Relaxed structures: amorphous Ga50Sn29Zn21 oxide

A learned potential made each cell by melting and quenching, and DFT then relaxed it at 0 K.

A cell of the glass, with its volume free (Ga20O60Sn11Zn8), relaxed in r2SCAN+rVV10:
99
Lattice="10.5678 0 0 0 10.5678 0 0 0 10.5678" pbc="T T T"
Ga 7.071 0.029 0.121
Ga 1.681 9.537 0.148
Ga 0.669 2.01 0.173
Sn 6.084 2.976 0.231
O 8.628 9.542 0.512
Sn 6.065 6.343 0.606
O 2.314 2.556 0.787
Ga 3.383 4.157 0.842
Sn 9.21 5 0.866
O 7.601 1.694 0.951
O 4.195 7.366 0.998
O 7.257 4.451 1.081
O 8.019 6.934 1.186
O 3.027 10.401 1.153
O 6.211 9.396 1.371
O 0.663 8.772 1.478
O 0.328 5.804 1.583
O 4.675 2.972 1.712
O 0.026 1.45 1.893
Ga 4.499 9.624 1.942
Ga 3.285 1.672 2.079
Sn 7.989 8.722 2.246
O 2.811 4.942 2.474
Ga 0.435 7.31 2.537
Zn 10.56 10.212 2.487
Sn 8.776 2.006 2.565
O 9.448 3.912 2.617
O 5.678 5.908 2.573
Zn 0.852 4.323 2.892
Sn 3.841 6.557 2.974
O 4.436 0.653 3.135
Zn 6.905 4.592 3.198
O 8.635 10.502 3.194
O 9.464 7.804 3.427
O 2.183 2.629 3.504
O 4.23 8.564 3.521
O 7.097 2.65 3.647
O 1.95 7.363 3.61
O 6.886 8.088 3.819
O 1.266 10.38 4.05
Ga 5.627 1.6 4.236
Ga 0.952 1.601 4.507
O 9.698 1.864 4.498
O 7.963 5.284 4.676
Sn 2.439 8.954 4.711
O 6.427 0.044 4.851
O 1.034 4.716 4.902
O 3.984 5.817 4.907
Ga 5.628 8.968 4.974
Sn 2.898 3.886 5.082
Sn 8.22 7.228 5.078
Ga 8.345 0.29 5.151
O 4.703 2.88 5.243
Zn 8.405 3.426 5.406
O 8.739 9.162 5.826
O 3.989 9.271 5.928
O 1.819 2.156 6.032
O 7.861 1.741 6.216
O 9.821 6.914 6.262
O 6.27 7.682 6.308
Ga 0.037 5.256 6.404
Ga 4.874 6.252 6.539
O 1.565 8.48 6.469
Ga 10.282 8.715 6.895
O 3.403 4.37 6.993
O 6.1 4.948 6.999
O 9.11 4.217 7.06
O 10.5 0.073 7.186
O 5.587 1.293 7.43
Sn 5.11 3.238 7.356
Ga 1.34 1.184 7.544
Sn 3.162 8.821 7.819
O 3.87 6.947 7.903
Ga 7.451 1.529 7.994
O 0.832 4.891 7.976
O 2.758 0.218 8.15
Zn 6.413 8.628 8.216
Zn 7.522 5.123 8.324
Ga 10.021 3.589 8.641
Ga 2.376 3.98 8.572
O 9.753 8.629 8.671
Ga 4.43 0.782 8.84
O 9.13 1.795 8.784
O 1.135 2.522 8.786
O 6.772 3.206 8.849
O 4.812 9.467 8.792
O 7.542 10.323 8.806
O 3.894 2.723 8.906
Ga 9.586 10.494 8.968
O 6.728 7.05 9.357
O 8.988 5.569 9.508
O 2.145 8.302 9.486
Zn 8.684 7.571 9.807
Zn 3.17 6.718 9.881
O 0.55 0.264 10.055
O 2.413 5.015 10.099
O 5.474 1.049 10.369
O 5.009 4.791 10.419
O 10.12 3.474 10.526

A cell of the glass, with its volume free (Ga20O62Sn12Zn8), relaxed in r2SCAN+rVV10:
102
Lattice="10.7339 0 0 0 10.7339 0 0 0 10.7339" pbc="T T T"
O 3.459 5.859 0.045
O 4.724 0.574 0.073
Ga 1.729 6.436 0.062
O 10.242 8.366 0.164
O 7.427 9.873 0.218
O 9.422 3.558 0.438
O 1.442 0.493 0.518
O 7.5 1.957 0.621
Ga 0.397 4.149 0.609
Sn 4.838 4.403 0.609
Sn 4.637 7.498 0.727
O 8.567 6.246 1.077
Zn 1.824 9.451 1.19
Sn 2.449 2.048 1.263
Ga 7.757 0.388 1.596
O 0.752 5.888 1.584
Ga 10.036 7.248 1.611
O 6.531 4.479 1.7
O 3.794 9.071 1.691
O 4.003 3.112 1.796
Ga 8.083 3.378 1.781
Ga 4.645 10.698 1.819
O 6.132 7.584 2.126
O 0.857 2.986 2.162
O 3.696 6.594 2.526
O 0.76 8.427 2.526
O 6.2 0.366 2.675
O 3.094 0.682 2.691
Sn 7.466 6.155 2.802
O 8.631 1.974 3.026
O 8.552 10.039 2.994
Zn 1.873 6.732 3.093
Ga 10.415 2.189 3.343
O 9.179 7.358 3.321
O 8.47 4.491 3.364
O 0.374 0.417 3.5
Ga 4.849 7.552 3.645
Ga 10.208 9.393 3.577
Ga 7.042 10.194 4.167
O 6.083 6.276 4.355
O 5.551 9.122 4.415
Sn 2.079 0.764 4.489
Zn 7.665 3.026 4.518
O 5.758 3.489 4.634
O 3.002 2.516 4.74
O 1.183 6.003 4.807
O 0.293 2.89 4.978
Zn 10.136 6.781 4.976
O 3.445 7.972 5.036
O 6.666 1.034 5.327
O 10.669 8.812 5.277
Sn 4.833 1.936 5.427
Zn 2.012 4.045 5.397
O 3.745 0.154 5.515
Ga 5.367 5.066 5.541
O 3.583 5.263 5.803
O 7.792 9.53 5.793
O 8.489 6.399 5.915
Ga 2.487 6.735 5.961
O 1.124 0.591 6.271
O 8.312 3.104 6.347
Sn 4.685 9.096 6.252
O 9.296 0.629 6.833
Sn 10.222 2.455 6.762
Ga 10.522 9.924 6.778
Ga 7.397 0.332 7.008
O 5.832 7.57 6.952
Sn 7.888 7.975 7.021
O 10.203 4.611 7.142
O 6.173 4.73 7.209
O 4.565 2.458 7.317
Sn 8.222 4.914 7.298
Zn 2.786 0.284 7.41
O 1.979 3.875 7.504
O 3.128 9.111 7.532
O 5.462 10.508 7.495
O 1.636 6.86 7.628
O 9.688 8.507 7.83
Ga 0.874 5.195 8.121
Ga 6.064 3.077 8.339
O 7.517 9.526 8.447
O 7.87 6.54 8.549
O 7.069 1.423 8.633
Ga 1.818 8.485 8.622
O 0.719 9.99 8.551
Ga 3.075 3.017 8.726
Zn 5.755 6.816 8.715
O 10.402 2.371 8.754
O 2.434 1.33 8.883
O 7.757 3.853 9.093
Ga 0.702 0.905 9.557
O 4.7 3.475 9.58
Sn 5.911 10.334 9.55
Sn 9.103 9.38 9.72
Ga 8.669 2.22 9.83
O 5.128 8.453 9.76
O 0.461 5.495 9.851
O 9.619 0.521 10.194
Zn 7.834 5.488 10.285
O 5.869 5.97 10.435
O 2.188 8.15 10.384
O 1.934 3.344 10.506

A cell of the glass, with its volume free (Ga20O61Sn11Zn9), relaxed in r2SCAN+rVV10:
101
Lattice="10.5896 0 0 0 10.5896 0 0 0 10.5896" pbc="T T T"
Ga 9.79 0.173 0.105
O 3.997 0.679 0.15
O 3.129 3.277 0.113
Sn 2.033 1.43 0.219
Zn 1.283 8.361 0.214
O 6.773 5.316 0.295
Ga 8.773 4.983 0.376
Ga 7.316 1.98 0.528
Ga 4.29 9.484 0.47
O 5.931 8.552 0.601
O 1.109 10.274 0.676
O 3.043 8.239 0.939
O 2.042 5.583 1.151
O 5.82 2.827 1.309
Ga 3.738 6.605 1.421
Zn 8.986 7.981 1.64
O 9.297 9.954 1.713
O 0.285 7.69 1.787
Ga 2.763 3.955 1.936
O 4.43 4.907 1.932
O 9.587 4.67 2.033
O 2.309 2.081 2.194
O 7.991 1.999 2.347
O 4.552 9.905 2.447
O 7.483 7.403 2.642
Ga 6.103 8.656 2.571
Zn 0.593 9.408 2.659
Ga 5.786 3.914 2.825
Zn 0.381 6.008 2.783
Zn 4.271 1.112 3.004
O 4.711 7.402 3.024
Ga 8.951 3.421 3.272
Sn 8.739 0.396 3.359
O 10.267 1.879 3.409
O 7.306 4.532 3.512
O 4.393 3.013 3.601
O 1.693 4.299 3.562
O 6.987 9.941 3.633
O 2.058 10.148 3.608
Ga 1.348 2.422 3.809
Sn 3.351 8.65 3.887
Ga 7.873 6.26 3.982
O 2.194 6.987 3.951
O 9.846 9.466 4.154
O 9.688 6.19 4.346
O 4.915 0.869 4.92
Ga 2.242 5.465 4.98
O 8.173 1.14 5.173
O 9.414 3.587 5.156
O 2.337 2.089 5.321
Zn 1.935 0.141 5.526
Sn 4.384 2.712 5.595
Sn 6.55 10.539 5.588
O 7.541 6.308 5.82
O 3.339 9.409 5.764
O 3.738 4.743 5.877
O 5.761 8.666 5.952
Ga 9.915 9.449 5.955
O 6.255 3.172 6.069
Sn 9.451 5.332 6.238
O 0.115 0.576 6.337
Ga 9.547 2.057 6.278
O 0.947 5.59 6.298
O 8.177 9.412 6.587
O 0.88 8.902 6.818
Ga 7.125 7.749 6.881
O 3.011 7.169 7.208
Ga 4.277 8.583 7.178
O 9.714 7.031 7.389
Ga 1.118 7.157 7.353
O 6.112 0.437 7.53
O 3.886 2.41 7.514
O 0.18 3.044 7.467
Zn 2.012 2.879 7.708
Sn 4.052 5.564 7.745
O 8.481 4.478 7.82
O 8.519 1.793 7.89
Sn 6.958 3.145 7.89
O 5.498 7.043 7.927
Zn 0.836 10.411 8.139
O 5.538 4.511 8.535
Zn 7.824 10.459 8.465
O 2.452 4.72 8.582
Sn 4.465 0.885 8.693
O 7.552 8.174 8.717
O 2.22 0.994 8.785
O 4.215 9.463 8.839
Ga 9.766 3.099 9.04
Ga 9.447 7.727 9.081
O 9.94 9.578 9.188
O 0.931 7.173 9.309
O 5.886 2.222 9.458
O 10.385 4.66 9.929
Sn 6.349 7.027 9.907
Ga 1.433 5.422 9.96
O 8.222 3.312 10.18
O 4.412 6.156 10.223
O 7.925 0.441 10.34
O 0.046 1.833 10.28
Sn 5.064 4.07 10.474
O 8.725 6.896 10.579

A cell of the glass, with its volume free (Ga20O62Sn12Zn8), relaxed in r2SCAN+rVV10:
102
Lattice="10.6621 0 0 0 10.6621 0 0 0 10.6621" pbc="T T T"
Sn 4.283 3.781 0.171
O 1.662 7.958 0.208
O 9.15 8.4 0.358
O 0.141 10.353 0.425
Ga 0.679 6.358 0.54
O 0.628 2.387 0.594
O 2.7 0.027 1.099
Ga 4.813 7.165 1.239
O 5.705 2.952 1.365
O 8.857 2.982 1.406
O 8.176 0.062 1.532
O 7.337 5.333 1.473
O 1.865 5.353 1.541
O 4.59 5.351 1.51
Zn 8.003 7.282 1.493
Ga 6.4 10.058 1.514
O 3.113 2.902 1.715
O 9.865 6.208 1.658
Ga 2.262 8.951 1.656
Ga 1.408 3.582 1.801
O 6.248 8.158 1.886
Sn 9.91 9.459 1.966
Ga 3.56 1.216 2.297
O 3.57 7.904 2.419
O 4.962 0.111 2.499
Ga 8.892 1.512 2.503
Sn 9.064 4.678 2.588
O 0.895 8.714 2.849
Sn 5.833 4.299 2.883
O 0.135 3.747 3.119
O 10.312 0.443 3.17
O 8.844 8.239 3.189
Zn 2.988 5.902 3.352
Zn 4.83 9.067 3.559
O 6.77 10.034 3.77
O 2.577 1.2 3.889
O 7.578 4.486 3.951
O 5.261 2.707 4.115
O 4.871 5.661 4.08
Zn 0.015 7.477 4.14
O 8.169 1.764 4.172
Ga 0.906 0.772 4.511
O 2.57 3.957 4.463
O 9.767 5.681 4.491
O 1.572 6.389 4.667
Sn 6.379 1.087 4.87
Sn 7.921 8.916 4.916
Sn 0.688 4.354 5.062
O 0.175 2.311 5.219
O 4.518 8.313 5.236
Sn 3.585 2.465 5.304
O 7.167 7.121 5.279
O 4.579 0.718 5.65
O 9.751 8.627 5.59
Sn 8.263 5.492 5.84
Ga 9.088 2.194 5.859
Sn 5.271 6.558 5.896
O 1.289 10.279 6.017
O 6.935 10.18 6.293
O 7.218 2.262 6.411
O 9.397 3.943 6.494
Zn 2.038 6.745 6.484
O 6.512 5.015 6.705
Zn 5.032 9.515 6.682
O 9.259 0.595 6.829
O 2.196 2.03 6.837
O 3.744 5.877 6.935
Ga 10.35 9.791 6.866
O 1.205 4.89 7.006
O 4.254 3.326 7.079
Ga 2.475 0.288 7.365
O 9.155 6.341 7.457
Sn 6.111 3.304 7.748
O 5.443 7.724 7.723
Ga 7.691 0.481 7.972
O 2.343 7.75 8.099
O 3.964 10.232 8.067
Sn 2.403 3.548 8.21
Ga 10.184 4.871 8.216
O 10.345 8.847 8.45
O 6.24 1.513 8.638
Ga 3.852 6.717 8.625
O 7.787 9.334 8.699
O 0.472 3.367 8.911
Ga 9.124 7.487 9.038
O 1.535 10.659 8.961
Ga 1.354 8.777 9.244
Ga 6.238 8.379 9.328
O 8.885 1.263 9.385
O 8.714 4.165 9.427
Zn 4.731 0.629 9.484
O 5.841 4.31 9.503
O 3.166 4.966 9.482
O 10.585 6.266 9.533
O 3.37 2.234 9.705
O 7.456 6.886 9.761
O 4.696 7.419 10.119
Zn 9.051 10.183 10.095
Ga 9.695 2.71 10.155
Ga 7.361 5.086 10.254
O 5.775 9.93 10.434
Ga 1.489 0.887 10.605

A cell of the glass, with its volume free (Ga20O63Sn12Zn9), relaxed in r2SCAN+rVV10:
104
Lattice="10.8991 0 0 0 10.8991 0 0 0 10.8991" pbc="T T T"
O 0.964 8.711 0.032
O 0.337 2.312 0.248
Sn 3.773 0.127 0.274
Zn 10.342 4.07 0.34
O 4.377 4.793 0.358
Ga 6.468 1.458 0.513
O 9.817 10.486 0.486
O 0.875 5.277 0.648
Ga 2.677 5.581 0.761
O 5.647 7.098 1.075
O 4.694 1.656 1.314
O 6.756 3.292 1.257
O 3.517 9.29 1.294
O 2.185 0.652 1.418
O 10.136 7.51 1.636
Ga 7.176 8.056 1.553
Zn 1.194 7.923 1.841
Zn 1.367 2.284 1.907
Sn 4.771 3.523 1.884
O 9.274 4.359 1.98
O 7.373 0.914 2.226
O 2.718 3.889 2.155
O 2.792 6.801 2.204
Ga 10.17 10.827 2.214
Sn 8.182 2.747 2.544
Sn 4.461 7.995 2.516
O 10.096 1.769 2.6
O 6.212 9.267 2.582
O 7.745 6.938 2.894
O 0.666 9.654 2.858
Zn 2.549 10.39 2.92
Sn 9.553 6.116 2.978
O 9.059 10.184 3.574
Ga 7.205 10.425 3.649
O 5.411 3.871 3.686
Ga 1.847 4.501 3.694
O 0.45 5.644 3.747
O 5.324 6.868 4.008
O 3.667 9.097 3.982
O 1.165 2.795 4.102
O 3.315 0.734 4.431
O 8.383 2.489 4.494
Ga 10.271 2.123 4.552
O 9.669 7.556 4.616
Sn 10.632 9.377 4.648
Ga 4.787 5.242 4.699
O 8.359 5.23 4.723
O 0.287 0.529 4.873
O 6.102 0.346 5.001
Sn 7.27 6.947 4.993
O 3.002 4.893 5.088
Ga 4.468 10.305 5.086
O 7.266 8.962 5.246
O 1.29 8.254 5.33
Zn 0.2 6.601 5.493
Sn 1.931 1.453 5.593
Ga 8.324 3.769 5.938
O 5.926 5.631 6.141
O 10.123 2.989 6.256
O 9.982 9.85 6.475
Ga 6.418 0.992 6.74
Ga 2.535 8.351 6.655
O 4.036 9.494 6.724
O 2.345 2.773 6.943
O 0.509 5.466 6.902
O 1.847 0.053 7.068
O 7.242 2.593 7.094
Sn 2.38 4.761 7.124
O 3.253 6.669 7.074
O 7.915 7.23 7.075
Sn 8.242 9.14 7.093
O 4.677 1.246 7.336
O 8.603 4.649 7.602
Ga 4.971 6.135 7.654
Ga 10.436 4.033 7.803
O 7.087 10.548 7.838
O 4.182 4.4 8.04
Ga 0.234 10.152 7.974
Ga 3.47 10.853 8.007
O 1.383 8.615 8.151
Ga 4.426 2.646 8.598
Zn 8.269 6.286 8.719
O 1.225 4.133 8.819
O 0.102 0.848 8.886
O 9.418 9.437 8.873
Sn 7.666 3.296 9.072
O 5.589 7.019 9.053
Zn 1.424 2.249 9.433
O 3.224 1.52 9.517
O 9.644 3.358 9.474
O 3.424 9.828 9.536
O 9.944 6.711 9.597
O 5.887 2.635 9.681
Zn 0.779 5.935 9.67
Ga 2.34 8.367 9.785
Zn 7.366 10.215 9.82
O 7.276 5.103 9.959
O 2.656 6.581 9.988
O 8.082 1.418 10.23
Ga 9.941 1.174 10.346
Ga 5.703 5.94 10.524
Sn 9.895 8.434 10.653
O 5.747 10.809 10.67
O 7.885 8.565 10.868

A cell of the glass, with its volume free (Ga20O60Sn11Zn8), relaxed in r2SCAN+rVV10:
99
Lattice="10.6029 0 0 0 10.6029 0 0 0 10.6029" pbc="T T T"
Ga 3.613 1.529 0.08
O 8.094 4.54 0.062
Ga 9.297 7.739 0.146
Zn 1.018 10.091 0.115
O 5.307 4.786 0.353
Ga 5.908 9.707 0.356
O 5.331 7.945 0.534
O 8.086 2.034 0.65
O 2.546 3.086 0.63
Ga 6.541 3.371 0.798
Ga 0.701 2.849 0.944
O 2.847 6.25 0.882
O 7.825 6.983 0.932
Ga 8.871 0.413 1.034
O 0.201 1.086 1.027
O 4.272 10.484 0.986
Ga 3.683 4.596 1.161
O 10.325 6.753 1.339
O 4.973 2.366 1.419
O 7.344 9.833 1.511
Sn 8.838 5.325 1.754
Zn 1.469 7.296 1.876
O 1.798 9.347 1.935
O 10.342 3.885 2.19
O 7.199 4.135 2.455
Ga 3.475 9.866 2.544
O 9.399 10.502 2.767
Zn 0.661 0.09 2.922
O 3.599 4.291 2.996
Sn 8.129 9.088 3.25
Sn 4.301 2.467 3.393
O 3.423 0.723 3.662
O 1.05 1.865 3.727
O 8.803 5.774 3.727
O 6.818 7.606 3.669
O 1.418 6.972 3.774
O 4.024 8.595 3.824
Ga 10.449 3.236 3.962
Ga 7.311 3.436 4.127
O 6.057 2.062 4.239
O 6.857 10.125 4.371
Zn 2.482 4.704 4.585
O 9.58 8.505 4.57
O 8.856 2.655 4.672
Sn 10.31 6.522 4.836
Ga 5.642 8.728 4.764
O 1.489 9.784 4.835
O 0.557 4.639 4.955
Ga 7.291 6.352 4.986
Sn 2.537 7.999 5.138
Ga 1.98 1.07 5.167
O 3.199 2.869 5.203
O 6.657 4.644 5.416
O 3.298 6.141 5.567
Ga 6.368 0.771 5.688
Ga 10.527 9.608 6.014
O 5.975 7.371 6.067
O 0.132 0.926 6.204
O 8.747 6.406 6.19
O 0.779 7.532 6.265
O 5.285 9.957 6.311
Zn 9.119 1.96 6.526
O 3.01 0.775 6.732
O 5.696 2.255 6.83
O 3.318 8.344 6.997
O 7.613 0.699 7.133
Sn 3.66 2.635 7.221
Ga 3.565 6.034 7.366
O 9.384 8.969 7.395
Sn 6.62 4.209 7.451
O 8.604 3.552 7.554
O 4.518 4.435 7.556
Sn 5.396 8.457 7.68
O 1.781 2.97 7.797
Ga 8.342 7.184 7.805
O 1.126 9.693 7.801
Ga 2.907 10.163 8.131
Zn 0.77 1.299 8.219
Sn 0.794 7.782 8.277
O 7.078 5.887 8.394
O 1.952 6.078 8.356
Ga 6.157 1.383 8.52
O 7.213 8.497 8.552
Ga 8.434 10.147 8.565
O 4.607 6.818 8.721
Zn 1.177 4.444 8.79
O 9.518 1.166 8.872
O 4.377 1.739 8.996
O 9.764 6.93 9.075
O 4.312 9.428 9.127
O 6.691 3.021 9.233
Sn 8.775 2.974 9.531
O 6.818 0.102 9.642
O 2.188 0.626 9.652
O 0.024 3.607 9.987
O 1.718 8.293 10.031
Sn 3.604 7.653 10.25
Zn 6.455 6.237 10.303
O 9.529 9.554 10.394
